Relaxed crystal structures

Mg2TaAlB8 (P6/mmm), relaxed in r2SCAN:
{"group": "P6/mmm", "cell": {"a": 3.032, "c": 13.725}, "sites": [["Mg", "2e", 0, 0, 0.2572], ["Ta", "1a", 0, 0, 0], ["Al", "1b", 0, 0, 0.5], ["B", "4h", "1/3", "2/3", 0.1242], ["B", "4h", "1/3", "2/3", 0.3854]]}

La3Mg7Sn4 (C2/m), relaxed in r2SCAN:
{"group": "C2/m", "cell": {"a": 17.527, "b": 4.68, "c": 10.869, "beta": 124.69}, "sites": [["La", "2a", 0, 0, 0], ["La", "4i", 0.3088, 0, 0.3059], ["Mg", "2c", 0, 0, 0.5], ["Mg", "4i", 0.1548, 0, 0.4314], ["Mg", "4i", 0.3208, 0, 0.9775], ["Mg", "4i", 0.4923, 0, 0.6898], ["Sn", "4i", 0.1198, 0, 0.84], ["Sn", "4i", 0.3464, 0, 0.7355]]}

Y3Cu2Ga9 (Immm), relaxed in r2SCAN:
{"group": "Immm", "cell": {"a": 4.148, "b": 9.892, "c": 12.152}, "sites": [["Y", "2a", 0, 0, 0], ["Y", "4i", 0, 0, 0.3199], ["Cu", "4h", 0, 0.2223, 0.5], ["Ga", "2d", 0.5, 0, 0.5], ["Ga", "8l", 0, 0.2776, 0.1303], ["Ga", "8l", 0, 0.3718, 0.3375]]}

Rh2TaGa (I4/mmm), relaxed in r2SCAN:
{"group": "I4/mmm", "cell": {"a": 4.004, "c": 7.315}, "sites": [["Rh", "4d", 0, 0.5, 0.25], ["Ta", "2a", 0, 0, 0], ["Ga", "2b", 0, 0, 0.5]]}

Rh2TaGa (Fm-3m), relaxed in PBEsol:
{"group": "Fm-3m", "cell": {"a": 6.172}, "sites": [["Rh", "8c", 0.25, 0.25, 0.25], ["Ta", "4a", 0, 0, 0], ["Ga", "4b", 0.5, 0.5, 0.5]]}

Sc7Sn3N2 (I4/mmm), relaxed in r2SCAN:
{"group": "I4/mmm", "cell": {"a": 4.407, "c": 23.815}, "sites": [["Sc", "2a", 0, 0, 0], ["Sc", "4e", 0, 0, 0.1892], ["Sc", "8g", 0, 0.5, 0.0937], ["Sn", "2b", 0, 0, 0.5], ["Sn", "4e", 0, 0, 0.3162], ["N", "4e", 0, 0, 0.0946]]}

Sr2Au3As (Fmmm), relaxed in r2SCAN:
{"group": "Fmmm", "cell": {"a": 8.104, "b": 9.26, "c": 16.105}, "sites": [["Sr", "8f", 0.25, 0.25, 0.25], ["Sr", "8g", 0.2384, 0, 0], ["Au", "8i", 0, 0, 0.1711], ["Au", "16m", 0, 0.2424, 0.4147], ["As", "8i", 0, 0, 0.335]]}

Sr2Au3As (Imm2), relaxed in r2SCAN:
{"group": "Imm2", "cell": {"a": 4.58, "b": 8.103, "c": 8.115}, "sites": [["Sr", "4d", 0, 0.2561, 0], ["Au", "2a", 0, 0, 0.3192], ["Au", "2a", 0, 0, 0.6614], ["Au", "2b", 0, 0.5, 0.3492], ["As", "2b", 0, 0.5, 0.6696]]}

Sr2Au3Ga (Cm), no spin, relaxed in r2SCAN:
{"group": "Cm", "cell": {"a": 11.056, "b": 4.693, "c": 7.711, "beta": 133.29}, "sites": [["Sr", "2a", 0.53, 0, 0.28], ["Sr", "2a", 0.442, 0, 0.6829], ["Ga", "2a", 0.1635, 0, 0.0848], ["Au", "2a", 0.1512, 0, 0.7114], ["Au", "2a", 0.8054, 0, 0.2549], ["Au", "2a", 0.8484, 0, 0.87]]}
